Tetragonal ScTiRu6B from first principles

ScTiRu6B was modelled from Sc2Rh6B (Fm-3m; itself a constructed crystal) by replacing Rh by Ru, then replacing 50% of the Sc by Ti in an ordered pattern, then rearranging the Ti and Sc atoms into a pattern of space group P42/mmc.

VASP relaxed the cell in r2SCAN, with PBE PAW potentials (B, Sc_sv, Ti_sv, Ru_pv), a 520 eV cutoff, Gaussian smearing of 0.1 eV. A copy was also relaxed with PBEsol (GPAW).

Computing times, on virtual CPUs of a shared Intel Xeon server
Method | k-points | One run
r2SCAN (VASP) | 6×6×4 | not given
PBEsol (GPAW) | 6×6×4 | 4.3 min on 8 CPUs
LAK (VASP) | 6×6×4 | not given
One run is the wall time to compute the 18-atom cell from scratch, at fixed geometry with those k-points, plus any analysis of its bands, orbitals and charges, which differs between methods.

Optical values are for the mean permittivity over polarisations, from direct transitions, broadened by 0.1 eV or more, and lack excitons, local fields and phonons. They have a k-mesh of their own (8×8×6), which can leave them a few per cent off. Free electrons have Gaussian fillings of 0.2 eV here, and an assumed damping of 0.1 eV. In tests on known metals, the reflectance of orange or red light was typically 5 points off, but up to 30 in coloured ones such as copper and gold.

The crystal is tetragonal (P42/mmc). Its primitive cell in extended XYZ format, in Å:
18
Lattice="0 -3.9924 -3.9924 0 -3.9924 3.9924 -7.8318 0 0" pbc="T T T"
B 0 0 0
B -3.916 -3.992 0
Ti -5.874 -1.996 -1.996
Ti -1.958 -1.996 -1.996
Sc -1.958 -1.996 1.996
Sc -5.874 -1.996 1.996
Ru -5.748 0 0
Ru -1.832 -3.992 0
Ru -2.083 0 0
Ru -5.999 -3.992 0
Ru -3.916 -1.913 -0.095
Ru 0 -5.905 0.095
Ru -3.916 -6.072 0.095
Ru 0 -2.08 -0.095
Ru -3.916 -4.087 2.08
Ru 0 -3.898 -1.913
Ru -3.916 -3.898 -2.08
Ru 0 -4.087 1.913

Method | Formation energy (eV/atom) | Volume per atom (Å³) | Reflectance at 589 nm (%) | Refractive index at 589 nm
r2SCAN | −0.305 | 13.87 | 59.9 | 4.11
PBEsol | −0.257 | 13.58 | 59.8 | 3.74

It has no band gap in r2SCAN, and the states at the Fermi level are mainly Ru d. In VASP, PBEsol gives a refractive index at 589 nm of 4.13 (while in GPAW it gives 3.74).

At 0 K, the machine-learned potential SevenNet-0 finds it unstable, with imaginary vibration at the zone centre (down to 34i cm⁻¹). In r2SCAN another ordering, of space group P4/nmm, lies 3 meV/atom lower.